Relaxed point defects in SnGe2Si7 (I-4m2)

Each is one defect in a periodic cell, named by the atoms that it adds and removes. Nearby atoms may have rearranged, and its site needn't be the most stable one. Unless it was free, the lattice is the bulk crystal's, which may come from another functional.

One Si vacancy (Ge18Si62Sn9, charge -4), loosely relaxed in r2SCAN:
89
Lattice="11.8442 0 0 0 11.8442 0 5.9221 5.9221 14.043" pbc="T T T"
Sn 7.923 11.843 0.035
Sn 7.945 7.461 0.227
Sn 7.915 4.462 0.349
Ge 3.994 1.994 1.633
Ge 11.847 1.997 1.629
Ge 7.922 2.07 1.6
Ge 3.992 9.833 1.633
Ge 7.918 9.758 1.594
Ge 11.853 9.844 1.627
Ge 4.057 5.909 1.685
Ge 11.744 5.922 1.688
Ge 6.371 5.892 2.785
Si 9.555 5.903 2.824
Si 1.985 5.918 2.934
Si 1.998 1.978 2.984
Si 5.977 1.964 3.018
Si 9.863 1.971 3.014
Si 5.974 9.843 3.018
Si 9.869 9.849 3.007
Si 1.999 9.858 2.989
Si 1.997 3.962 4.312
Si 5.973 3.968 4.306
Si 9.87 3.997 4.284
Si 5.972 7.841 4.302
Si 9.868 7.825 4.274
Si 1.996 7.873 4.313
Si 1.995 11.841 4.32
Si 5.943 11.829 4.322
Si 9.895 11.834 4.325
Si 3.991 3.953 5.636
Si 11.844 3.952 5.63
Si 3.99 7.886 5.635
Si 11.843 7.882 5.629
Si 7.924 3.931 5.662
Si 7.922 7.91 5.659
Si 3.97 11.835 5.664
Si 7.919 11.842 5.672
Si 11.865 11.835 5.668
Si 3.966 5.921 6.987
Si 7.916 5.924 6.986
Si 11.856 5.918 6.985
Si 3.963 9.853 6.994
Si 7.925 9.869 7.012
Si 11.868 9.852 6.993
Si 3.966 13.826 6.988
Si 7.925 13.817 7.013
Si 11.866 13.824 6.988
Si 5.942 5.929 8.328
Si 9.885 5.927 8.336
Si 13.831 5.922 8.321
Si 5.939 9.873 8.34
Si 9.898 9.876 8.349
Si 13.837 9.866 8.341
Si 5.939 13.817 8.337
Si 9.899 13.81 8.346
Si 13.836 13.819 8.331
Si 5.926 7.899 9.682
Si 9.902 7.899 9.688
Si 13.831 7.888 9.673
Si 5.924 11.848 9.683
Si 9.917 11.846 9.697
Si 13.837 11.847 9.679
Si 5.935 15.802 9.67
Si 9.9 15.794 9.677
Si 13.834 15.801 9.666
Si 7.91 7.906 11.002
Si 11.871 7.927 11.033
Si 15.793 7.933 11.025
Si 7.916 11.844 10.997
Si 11.876 11.844 11.043
Si 15.805 11.851 11.031
Si 7.914 15.788 11
Si 11.871 15.776 11.026
Si 15.807 15.791 11.004
Ge 7.92 5.924 12.376
Ge 11.887 5.926 12.377
Ge 15.792 5.932 12.369
Ge 7.903 9.872 12.39
Ge 12.031 9.88 12.446
Ge 15.626 9.888 12.434
Ge 7.921 13.817 12.382
Ge 11.995 13.822 12.424
Ge 15.695 13.842 12.4
Sn 5.933 5.922 14.032
Sn 9.938 9.901 13.997
Sn 17.712 9.906 13.998
Sn 9.939 13.771 14.006
Sn 17.743 13.783 13.999
Sn 9.905 17.759 14.041

One Si vacancy (Ge18Si62Sn9, charge -1, atomic moments summing to 0.5 μB), loosely relaxed in r2SCAN:
89
Lattice="11.8442 0 0 0 11.8442 0 5.9221 5.9221 14.043" pbc="T T T"
Sn 3.976 0.001 0.001
Sn 7.935 4.403 0.037
Sn 7.918 11.835 0.009
Sn 7.928 7.402 0.073
Ge 3.984 2 1.638
Ge 11.858 1.99 1.633
Ge 7.913 2.155 1.611
Ge 7.916 9.667 1.62
Ge 3.986 9.847 1.64
Ge 11.86 9.842 1.635
Ge 4.053 5.923 1.68
Ge 11.784 5.918 1.675
Ge 6.301 5.925 2.884
Si 1.998 1.979 2.997
Si 5.956 2.015 3.022
Si 9.877 2.009 3.005
Si 2.006 5.922 2.976
Si 9.693 5.928 2.95
Si 5.959 9.822 3.027
Si 9.88 9.833 3.012
Si 2 9.86 2.998
Si 1.993 3.961 4.324
Si 5.943 3.987 4.343
Si 9.866 3.984 4.33
Si 1.995 7.882 4.328
Si 9.87 7.858 4.342
Si 1.996 11.843 4.32
Si 5.968 11.841 4.302
Si 9.868 11.844 4.306
Si 5.946 7.853 4.351
Si 3.981 11.844 5.648
Si 11.852 11.845 5.645
Si 7.907 3.94 5.682
Si 3.969 3.951 5.663
Si 11.857 3.96 5.652
Si 3.971 7.891 5.668
Si 7.908 7.905 5.689
Si 11.86 7.885 5.66
Si 7.917 11.843 5.674
Si 3.962 5.919 7.003
Si 7.915 5.918 7.018
Si 11.861 5.919 7.003
Si 3.964 9.871 6.994
Si 7.92 9.868 7.015
Si 11.857 9.869 6.989
Si 3.965 13.819 6.992
Si 7.92 13.821 7.01
Si 11.856 13.82 6.985
Si 5.934 5.921 8.348
Si 13.835 5.921 8.336
Si 5.94 9.872 8.334
Si 9.894 9.874 8.342
Si 13.833 9.882 8.328
Si 5.941 13.819 8.331
Si 9.893 13.818 8.339
Si 13.834 13.812 8.327
Si 9.897 5.92 8.355
Si 5.933 7.901 9.679
Si 9.901 7.903 9.688
Si 13.836 7.9 9.661
Si 5.948 11.848 9.658
Si 9.891 11.848 9.667
Si 13.833 11.847 9.674
Si 5.932 15.787 9.683
Si 9.903 15.784 9.693
Si 13.836 15.789 9.666
Si 7.914 7.904 11.007
Si 11.884 7.91 11.02
Si 15.795 7.904 11.007
Si 7.918 11.847 10.997
Si 11.849 11.847 10.995
Si 15.833 11.844 10.981
Si 7.915 15.791 11.007
Si 11.888 15.775 11.03
Si 15.793 15.778 11.017
Ge 7.918 5.925 12.379
Ge 11.873 5.921 12.377
Ge 15.803 5.92 12.371
Ge 7.914 9.876 12.376
Ge 11.906 9.891 12.387
Ge 15.773 9.883 12.365
Ge 7.916 13.818 12.373
Ge 11.91 13.789 12.403
Ge 15.758 13.793 12.379
Sn 5.92 9.897 14.017
Sn 9.905 9.911 14.025
Sn 5.923 13.783 14.016
Sn 9.902 13.783 14.029
Sn 5.936 17.761 14.036

One Si vacancy (Ge18Si62Sn9, charge -3, atomic moments summing to 0.5 μB), relaxed in r2SCAN:
89
Lattice="11.8442 0 0 0 11.8442 0 5.9221 5.9221 14.043" pbc="T T T"
Sn 3.979 11.839 -0.001
Sn 7.922 11.855 0.029
Sn 7.933 7.472 0.125
Sn 7.909 4.483 0.241
Ge 3.991 1.999 1.634
Ge 11.853 2.001 1.634
Ge 7.922 2.126 1.613
Ge 7.922 9.727 1.607
Ge 3.99 9.831 1.631
Ge 11.859 9.84 1.63
Ge 4.039 5.908 1.699
Ge 11.767 5.917 1.709
Ge 6.321 5.882 2.792
Si 9.602 5.909 2.845
Si 2 1.978 2.993
Si 5.968 1.984 3.023
Si 9.875 1.998 3.021
Si 1.989 5.919 2.951
Si 5.968 9.824 3.02
Si 9.879 9.83 3.015
Si 2.002 9.854 2.994
Si 1.996 3.963 4.32
Si 5.953 3.978 4.318
Si 9.884 4.014 4.3
Si 5.963 7.823 4.304
Si 9.885 7.813 4.293
Si 1.997 7.872 4.323
Si 1.998 11.839 4.321
Si 5.955 11.828 4.311
Si 9.886 11.836 4.314
Si 3.982 3.943 5.649
Si 11.851 3.946 5.645
Si 3.989 7.887 5.643
Si 11.85 7.89 5.646
Si 7.92 3.937 5.655
Si 7.922 7.9 5.651
Si 3.977 11.837 5.658
Si 7.919 11.838 5.672
Si 11.861 11.838 5.66
Si 3.964 5.917 6.989
Si 7.916 5.921 6.989
Si 11.864 5.918 6.989
Si 3.964 9.857 6.995
Si 7.922 9.857 7.005
Si 11.868 9.861 6.997
Si 3.964 13.819 6.996
Si 7.922 13.824 7.002
Si 11.867 13.819 6.995
Si 5.939 5.927 8.329
Si 9.889 5.924 8.335
Si 13.835 5.923 8.33
Si 5.941 9.872 8.336
Si 9.894 9.874 8.343
Si 13.838 9.878 8.343
Si 5.943 13.815 8.333
Si 9.893 13.813 8.34
Si 13.837 13.806 8.34
Si 5.926 7.899 9.68
Si 9.901 7.898 9.684
Si 13.835 7.896 9.673
Si 5.936 11.846 9.675
Si 9.902 11.847 9.682
Si 13.838 11.845 9.694
Si 5.933 15.798 9.67
Si 9.899 15.794 9.678
Si 13.835 15.794 9.668
Si 7.91 7.905 11.002
Si 11.874 7.927 11.029
Si 15.794 7.932 11.026
Si 7.916 11.843 11.003
Si 11.856 11.841 11.026
Si 15.822 11.845 11.021
Si 7.912 15.788 11
Si 11.873 15.779 11.024
Si 15.803 15.789 11.011
Ge 7.917 5.924 12.375
Ge 11.882 5.928 12.377
Ge 15.795 5.933 12.371
Ge 7.902 9.868 12.388
Ge 11.98 9.888 12.431
Ge 15.679 9.893 12.428
Ge 7.916 13.819 12.382
Ge 11.946 13.811 12.405
Ge 15.737 13.825 12.391
Sn 5.933 5.923 14.037
Sn 9.919 9.911 14.009
Sn 17.734 9.915 14.014
Sn 5.913 13.768 14.018
Sn 9.918 13.759 14.018

One interstitial Sn atom (Ge18Si63Sn10, charge +2), relaxed in r2SCAN:
91
Lattice="11.8442 0 0 0 11.8442 0 5.9221 5.9221 14.043" pbc="T T T"
Sn 11.841 4.254 0.001
Sn 3.963 7.892 0.032
Sn 7.879 7.901 0.033
Sn 11.844 7.884 0.005
Sn 11.85 11.514 0.026
Sn 3.971 3.948 0.058
Sn 7.863 3.957 0.056
Sn 3.982 11.838 0.063
Sn 7.87 11.843 0.062
Sn 11.854 1.968 1.649
Ge 3.995 1.972 1.699
Ge 7.856 1.979 1.694
Ge 3.961 5.932 1.695
Ge 7.887 5.939 1.694
Ge 3.957 9.85 1.698
Ge 7.887 9.857 1.7
Ge 11.848 6.056 1.827
Ge 11.844 9.7 1.843
Si 2.094 1.973 3.12
Si 5.927 1.975 3.083
Si 9.76 1.974 3.109
Si 2.024 5.928 3.098
Si 5.925 5.924 3.073
Si 9.826 5.929 3.096
Si 2.024 9.856 3.106
Si 5.922 9.866 3.075
Si 9.823 9.858 3.107
Si 1.996 3.957 4.412
Si 5.926 3.954 4.397
Si 9.849 3.955 4.407
Si 1.999 7.891 4.433
Si 5.925 7.896 4.403
Si 9.85 7.892 4.432
Si 1.995 11.837 4.409
Si 5.924 11.839 4.396
Si 9.851 11.841 4.405
Si 11.843 3.945 5.701
Si 3.963 3.954 5.739
Si 7.885 3.955 5.74
Si 11.845 7.896 5.727
Si 3.962 11.839 5.739
Si 7.885 11.839 5.738
Si 11.843 11.85 5.698
Si 3.968 7.896 5.753
Si 7.881 7.895 5.754
Si 11.841 5.912 7.033
Si 11.84 9.884 7.031
Si 11.842 13.82 7.022
Si 3.95 5.921 7.069
Si 7.89 5.923 7.072
Si 3.948 9.872 7.068
Si 7.892 9.871 7.068
Si 3.947 13.819 7.053
Si 7.894 13.819 7.053
Si 5.915 5.908 8.396
Si 9.877 5.914 8.373
Si 13.804 5.913 8.369
Si 5.916 9.891 8.39
Si 9.878 9.887 8.37
Si 13.802 9.888 8.368
Si 5.92 13.824 8.374
Si 9.881 13.826 8.356
Si 13.802 13.825 8.356
Si 5.908 7.902 9.693
Si 9.926 7.902 9.673
Si 13.748 7.902 9.667
Si 5.914 11.864 9.71
Si 9.883 11.865 9.689
Si 13.79 11.864 9.689
Si 5.918 15.782 9.716
Si 9.885 15.786 9.697
Si 13.797 15.786 9.695
Si 7.953 7.904 10.993
Si 15.716 7.911 10.99
Si 7.907 11.887 10.994
Si 11.836 11.859 11.036
Si 15.764 11.893 10.998
Si 7.908 15.755 11.005
Si 11.841 15.787 11.04
Si 15.772 15.759 11.004
Si 11.838 7.901 11.057
Ge 7.973 5.867 12.383
Ge 11.847 5.914 12.403
Ge 15.72 5.874 12.38
Ge 7.967 9.934 12.377
Ge 11.837 9.887 12.401
Ge 15.712 9.939 12.376
Ge 7.919 13.817 12.419
Ge 11.842 13.822 12.408
Ge 15.765 13.825 12.42
Ge 5.923 7.87 12.653

One interstitial Sn atom (Ge18Si63Sn10, charge -2), loosely relaxed in r2SCAN:
91
Lattice="11.8442 0 0 0 11.8442 0 5.9221 5.9221 14.043" pbc="T T T"
Sn 11.841 7.52 0.041
Sn 3.905 11.836 0.037
Sn 7.886 11.832 0.023
Ge 3.976 5.93 1.633
Ge 7.896 5.924 1.625
Ge 3.938 1.977 1.679
Ge 7.907 1.971 1.669
Ge 3.94 9.862 1.69
Ge 7.914 9.859 1.676
Ge 11.872 5.55 1.812
Ge 11.857 10.6 2.138
Ge 11.851 1.223 2.174
Si 5.924 1.983 3.041
Si 5.936 5.914 3.023
Si 9.835 5.869 3.033
Si 5.935 9.871 3.046
Si 9.802 1.929 3.145
Si 2.046 5.876 3.053
Si 9.825 9.901 3.149
Si 2.047 1.94 3.155
Si 2.04 9.903 3.162
Si 9.882 7.868 4.346
Si 2.017 3.945 4.4
Si 5.927 3.95 4.374
Si 9.837 3.94 4.386
Si 1.981 7.872 4.357
Si 5.931 7.888 4.355
Si 5.925 11.852 4.384
Si 2.084 11.846 4.502
Si 9.765 11.842 4.49
Si 3.974 3.945 5.732
Si 7.881 3.946 5.728
Si 11.844 3.965 5.662
Si 3.955 7.876 5.689
Si 7.901 7.88 5.685
Si 11.849 7.884 5.664
Si 11.846 11.866 5.672
Si 4.016 11.848 5.793
Si 7.83 11.852 5.785
Si 11.849 9.878 6.945
Si 3.957 5.924 7.048
Si 7.889 5.924 7.043
Si 11.842 5.919 7.006
Si 3.965 9.84 7.042
Si 7.881 9.849 7.039
Si 11.84 13.85 6.981
Si 3.98 13.837 7.077
Si 7.871 13.837 7.079
Si 9.88 5.925 8.344
Si 13.806 5.923 8.345
Si 9.905 9.873 8.294
Si 13.784 9.878 8.296
Si 9.901 13.866 8.33
Si 13.789 13.865 8.318
Si 5.921 5.929 8.385
Si 5.93 9.844 8.383
Si 5.923 13.861 8.422
Si 9.902 7.922 9.63
Si 13.781 7.924 9.629
Si 9.936 11.865 9.586
Si 13.747 11.874 9.586
Si 5.934 7.905 9.709
Si 5.926 11.847 9.665
Si 5.92 15.831 9.743
Si 9.864 15.815 9.697
Si 13.812 15.808 9.69
Si 15.74 7.916 10.931
Si 7.986 11.9 10.858
Si 15.696 11.91 10.855
Si 7.962 7.923 10.954
Si 11.839 7.904 11.003
Si 11.84 11.861 11.002
Si 11.836 15.804 11.017
Si 15.786 15.82 11.045
Si 7.883 15.838 11.076
Ge 8.033 9.97 12.208
Ge 15.662 9.967 12.19
Ge 7.853 13.758 12.345
Ge 15.82 13.756 12.346
Ge 11.814 5.931 12.403
Ge 15.779 5.991 12.419
Ge 11.845 9.873 12.382
Ge 11.83 13.834 12.396
Ge 7.838 5.998 12.459
Sn 5.925 10.135 13.64
Sn 5.867 7.388 13.673
Sn 5.881 16.149 13.66
Sn 9.856 9.863 14.038
Sn 13.844 9.856 14.028
Sn 9.815 13.84 14.028
Sn 13.85 13.833 14.016

One interstitial Sn atom (Ge18Si63Sn10, charge -4), relaxed in r2SCAN:
91
Lattice="11.8442 0 0 0 11.8442 0 5.9221 5.9221 14.043" pbc="T T T"
Sn 0.041 0.028 0.018
Sn 0.027 4.005 0.043
Sn 7.952 11.739 0
Sn 4.046 7.928 0.084
Sn 8.879 7.578 1.06
Ge 7.94 1.939 1.637
Ge 3.991 1.997 1.668
Ge 11.879 2.005 1.688
Ge 3.922 5.92 1.715
Ge 11.916 6.019 1.671
Ge 3.984 9.939 1.689
Ge 11.845 9.881 1.672
Ge 7.937 9.867 1.791
Ge 7.979 5.065 2.352
Si 5.972 1.992 3.04
Si 1.99 9.895 3.031
Si 2.017 1.989 3.054
Si 9.901 2.028 3.068
Si 1.966 5.899 3.11
Si 5.896 5.943 3.074
Si 5.932 9.936 3.078
Si 9.928 10.025 3.121
Si 10.046 6.008 3.17
Si 5.931 7.943 4.333
Si 1.997 3.941 4.421
Si 5.936 3.961 4.375
Si 9.959 3.975 4.419
Si 2.015 7.917 4.368
Si 9.955 8.014 4.385
Si 2.011 11.861 4.387
Si 5.955 11.891 4.395
Si 9.952 11.952 4.442
Si 7.923 7.938 5.627
Si 3.98 3.919 5.729
Si 7.932 3.949 5.661
Si 3.989 7.927 5.69
Si 11.903 7.952 5.72
Si 3.985 11.874 5.732
Si 7.941 11.898 5.72
Si 11.904 3.916 5.773
Si 11.911 11.899 5.771
Si 7.901 5.959 6.922
Si 3.981 5.937 6.993
Si 11.88 5.954 7.005
Si 3.978 9.885 7.044
Si 7.91 9.884 6.989
Si 11.881 9.901 7.058
Si 3.971 13.831 7.09
Si 11.912 13.827 7.141
Si 7.945 13.854 7.054
Si 9.847 5.95 8.249
Si 5.969 5.966 8.304
Si 13.866 5.962 8.307
Si 9.862 9.854 8.32
Si 5.961 9.916 8.364
Si 13.851 9.909 8.384
Si 5.974 13.849 8.374
Si 9.912 13.825 8.416
Si 13.876 13.825 8.448
Si 9.86 7.866 9.61
Si 6.013 15.857 9.649
Si 9.925 15.869 9.627
Si 5.944 7.925 9.679
Si 13.849 7.905 9.67
Si 9.924 11.8 9.682
Si 5.982 11.884 9.722
Si 13.949 15.87 9.651
Si 13.911 11.849 9.755
Si 11.823 7.78 10.907
Si 11.944 15.887 10.887
Si 15.909 15.855 10.947
Si 7.924 7.924 11.003
Si 15.816 7.94 11.036
Si 11.915 11.776 11.013
Si 7.956 11.868 11.011
Si 7.973 15.823 10.977
Si 15.862 11.948 11.062
Ge 10.951 13.907 11.593
Ge 11.829 9.705 12.273
Ge 15.384 13.96 12.317
Ge 7.92 5.943 12.364
Ge 11.903 5.891 12.367
Ge 15.848 5.941 12.371
Ge 7.914 9.898 12.392
Ge 15.837 9.943 12.389
Ge 7.936 13.855 12.399
Sn 12.613 12.582 13.721
Sn 17.604 13.876 13.942
Sn 9.908 5.955 14.019
Sn 9.918 9.894 14.031
Sn 13.788 9.857 13.96

One interstitial Sn atom (Ge18Si63Sn10, charge -1, atomic moments summing to 0.4 μB), loosely relaxed in r2SCAN:
91
Lattice="11.8442 0 0 0 11.8442 0 5.9221 5.9221 14.043" pbc="T T T"
Sn 11.838 7.528 0.037
Sn 3.926 11.844 0.036
Sn 7.886 11.841 0.027
Ge 3.971 5.925 1.639
Ge 7.891 5.925 1.631
Ge 3.938 1.979 1.683
Ge 7.91 1.977 1.675
Ge 3.938 9.861 1.684
Ge 7.917 9.861 1.674
Ge 11.858 5.562 1.809
Ge 11.857 10.594 2.129
Ge 11.852 1.219 2.168
Si 5.925 1.983 3.039
Si 5.932 5.913 3.026
Si 9.828 5.866 3.042
Si 5.932 9.871 3.036
Si 9.807 1.926 3.148
Si 2.036 5.868 3.05
Si 9.825 9.897 3.145
Si 2.045 1.934 3.157
Si 2.038 9.899 3.156
Si 9.879 7.867 4.35
Si 2.014 3.94 4.4
Si 5.926 3.948 4.374
Si 9.837 3.936 4.391
Si 1.973 7.868 4.355
Si 5.928 7.89 4.352
Si 5.925 11.849 4.379
Si 2.083 11.843 4.501
Si 9.766 11.839 4.489
Si 3.973 3.945 5.732
Si 7.88 3.942 5.728
Si 11.845 3.963 5.666
Si 3.955 7.878 5.688
Si 7.898 7.88 5.688
Si 11.845 7.882 5.668
Si 11.846 11.866 5.678
Si 4.018 11.848 5.792
Si 7.833 11.851 5.784
Si 3.957 5.924 7.046
Si 7.889 5.922 7.042
Si 11.843 5.917 7.008
Si 3.964 9.843 7.042
Si 7.879 9.849 7.039
Si 11.844 9.876 6.952
Si 11.844 13.85 6.986
Si 3.979 13.836 7.078
Si 7.871 13.837 7.08
Si 9.88 5.925 8.344
Si 13.805 5.922 8.343
Si 9.899 9.876 8.296
Si 13.782 9.877 8.296
Si 9.897 13.865 8.331
Si 13.792 13.861 8.322
Si 5.921 5.929 8.383
Si 5.923 9.847 8.379
Si 5.922 13.862 8.422
Si 9.904 7.922 9.63
Si 13.773 7.921 9.626
Si 9.932 11.868 9.59
Si 13.745 11.869 9.589
Si 5.925 7.905 9.708
Si 5.92 11.85 9.67
Si 5.924 15.832 9.746
Si 9.87 15.814 9.7
Si 13.815 15.808 9.692
Si 7.956 7.935 10.95
Si 15.732 7.934 10.933
Si 7.985 11.904 10.867
Si 15.693 11.904 10.863
Si 11.838 7.905 11.007
Si 11.838 11.862 11.004
Si 11.843 15.803 11.018
Si 7.892 15.826 11.071
Si 15.793 15.819 11.057
Ge 8.032 9.974 12.216
Ge 15.656 9.97 12.207
Ge 15.813 13.755 12.348
Ge 11.825 5.931 12.398
Ge 7.882 6.009 12.421
Ge 15.77 6.009 12.403
Ge 11.841 9.875 12.382
Ge 7.864 13.758 12.351
Ge 11.836 13.833 12.395
Sn 5.922 10.132 13.647
Sn 5.894 16.157 13.636
Sn 5.895 7.367 13.655
Sn 9.859 9.865 14.04
Sn 13.831 9.862 14.032
Sn 9.828 13.831 14.03
Sn 13.847 13.83 14.022

One interstitial Ge atom (Ge19Si63Sn9, charge -2), loosely relaxed in r2SCAN:
91
Lattice="11.8442 0 0 0 11.8442 0 5.9221 5.9221 14.043" pbc="T T T"
Sn 3.934 7.899 0.002
Sn 7.89 7.897 0.001
Sn 3.876 0.072 0.078
Sn 7.924 0.06 0.06
Sn 3.884 3.876 0.078
Sn 7.926 3.882 0.059
Ge 1.466 1.974 0.859
Ge 10.412 1.988 0.864
Ge 3.95 5.916 1.664
Ge 7.898 5.913 1.66
Ge 11.853 5.942 1.685
Ge 3.952 9.882 1.667
Ge 7.904 9.877 1.664
Ge 11.854 9.861 1.696
Ge 4.166 1.972 1.843
Ge 7.755 1.972 1.828
Si 1.989 5.942 3.039
Si 5.927 5.92 3.045
Si 9.865 5.936 3.031
Si 1.991 9.86 3.046
Si 5.929 9.868 3.047
Si 9.867 9.856 3.04
Si 2.108 1.981 3.106
Si 9.805 1.975 3.114
Si 5.959 1.97 3.299
Si 1.997 3.972 4.366
Si 9.867 3.971 4.368
Si 1.982 7.898 4.383
Si 5.924 7.894 4.381
Si 9.868 7.894 4.378
Si 1.993 11.828 4.37
Si 9.872 11.82 4.377
Si 5.93 4.003 4.466
Si 5.931 11.783 4.47
Si 3.927 3.984 5.74
Si 7.921 3.985 5.743
Si 11.848 3.974 5.673
Si 3.946 7.895 5.723
Si 7.899 7.895 5.722
Si 11.845 7.894 5.703
Si 3.93 11.806 5.74
Si 7.92 11.806 5.747
Si 11.85 11.818 5.68
Si 11.847 5.929 7.035
Si 11.848 9.863 7.036
Si 3.922 13.818 7.012
Si 7.909 13.82 7.02
Si 11.839 13.821 6.954
Si 3.934 5.939 7.073
Si 7.909 5.943 7.077
Si 3.937 9.853 7.077
Si 7.91 9.85 7.08
Si 5.911 13.814 8.309
Si 9.907 13.819 8.316
Si 13.772 13.818 8.313
Si 5.921 5.931 8.387
Si 9.889 5.939 8.39
Si 13.801 5.941 8.392
Si 5.923 9.858 8.391
Si 9.891 9.854 8.391
Si 13.802 9.854 8.392
Si 5.922 7.894 9.727
Si 9.885 7.897 9.744
Si 13.804 7.898 9.75
Si 5.912 11.87 9.655
Si 9.894 11.866 9.661
Si 13.779 11.866 9.663
Si 5.91 15.764 9.656
Si 9.892 15.772 9.662
Si 13.779 15.771 9.661
Si 7.904 11.881 10.934
Si 15.756 11.877 10.94
Si 7.903 15.756 10.933
Si 15.753 15.755 10.94
Si 7.89 7.89 11.038
Si 15.783 7.889 11.041
Si 11.833 11.834 11.035
Si 11.832 15.809 11.035
Si 11.84 7.898 11.09
Ge 7.888 5.845 12.335
Ge 15.772 5.845 12.336
Ge 7.9 9.938 12.326
Ge 15.77 9.934 12.327
Ge 7.893 13.819 12.353
Ge 11.832 13.822 12.386
Ge 15.772 13.816 12.356
Ge 11.818 5.922 12.461
Ge 11.821 9.877 12.461
Sn 5.923 9.95 14.02
Sn 5.914 13.827 14.026
Sn 17.758 17.702 14.036

One interstitial Ge atom (Ge19Si63Sn9, charge +1, atomic moments summing to 0.4 μB), loosely relaxed in r2SCAN:
91
Lattice="11.8442 0 0 0 11.8442 0 5.9221 5.9221 14.043" pbc="T T T"
Sn 3.959 0.006 0.011
Sn 7.849 0.063 0.002
Sn 3.95 3.948 -0.001
Sn 7.844 7.845 0.001
Sn 3.955 7.887 0.014
Ge 3.952 1.981 1.661
Ge 7.894 2.007 1.683
Ge 11.857 2.003 1.692
Ge 3.949 5.91 1.666
Ge 7.884 5.894 1.684
Ge 11.847 5.892 1.69
Ge 3.949 9.869 1.66
Ge 7.8 9.874 1.706
Ge 11.932 9.862 1.73
Si 1.996 1.981 3.044
Si 5.913 1.974 3.039
Si 9.87 1.976 3.033
Si 1.986 5.908 3.043
Si 5.909 5.91 3.046
Si 9.863 5.913 3.033
Si 9.864 9.865 3.031
Si 2.05 9.868 3.102
Si 5.841 9.852 3.112
Si 9.861 11.851 4.348
Si 1.984 3.946 4.378
Si 5.917 3.941 4.374
Si 9.87 3.946 4.364
Si 1.984 7.872 4.377
Si 5.899 7.869 4.389
Si 9.856 7.88 4.353
Si 1.99 11.863 4.38
Si 5.905 11.853 4.375
Si 3.95 3.945 5.717
Si 7.895 3.943 5.694
Si 11.844 3.945 5.692
Si 3.943 7.873 5.723
Si 7.886 7.881 5.689
Si 11.836 7.886 5.673
Si 7.89 11.848 5.679
Si 11.838 11.846 5.671
Si 3.952 11.858 5.718
Si 7.889 5.914 7.028
Si 11.837 5.918 7.019
Si 3.945 9.867 7.019
Si 7.897 9.869 6.993
Si 11.827 9.866 6.981
Si 3.946 13.824 7.049
Si 7.892 13.815 7.022
Si 11.838 13.814 7.017
Si 3.94 5.909 7.054
Si 9.866 5.924 8.349
Si 5.932 9.874 8.323
Si 9.866 9.873 8.323
Si 13.79 9.871 8.308
Si 9.865 13.818 8.346
Si 5.919 5.92 8.369
Si 13.805 5.92 8.362
Si 5.923 13.818 8.364
Si 13.806 13.816 8.356
Si 13.785 11.824 9.649
Si 5.936 7.915 9.663
Si 9.867 7.909 9.662
Si 13.785 7.915 9.653
Si 5.929 11.831 9.665
Si 9.863 11.839 9.665
Si 5.927 15.791 9.695
Si 9.869 15.794 9.675
Si 13.803 15.79 9.69
Si 15.778 7.988 10.927
Si 15.771 11.754 10.928
Si 7.903 7.919 10.996
Si 11.829 7.911 10.999
Si 7.896 11.835 11
Si 11.83 11.836 10.998
Si 7.9 15.795 11.005
Si 11.835 15.792 11.008
Si 15.793 15.794 11.023
Ge 7.947 5.935 12.343
Ge 15.801 6.042 12.31
Ge 15.791 13.703 12.325
Ge 11.826 5.929 12.354
Ge 7.905 9.876 12.379
Ge 11.829 9.873 12.374
Ge 15.791 9.871 12.388
Ge 7.94 13.817 12.35
Ge 11.819 13.813 12.358
Sn 6.015 6 14.029
Sn 5.933 9.867 14.032
Sn 13.804 9.873 14.027
Sn 5.994 13.748 14.025
Ge 15.885 15.837 13.996
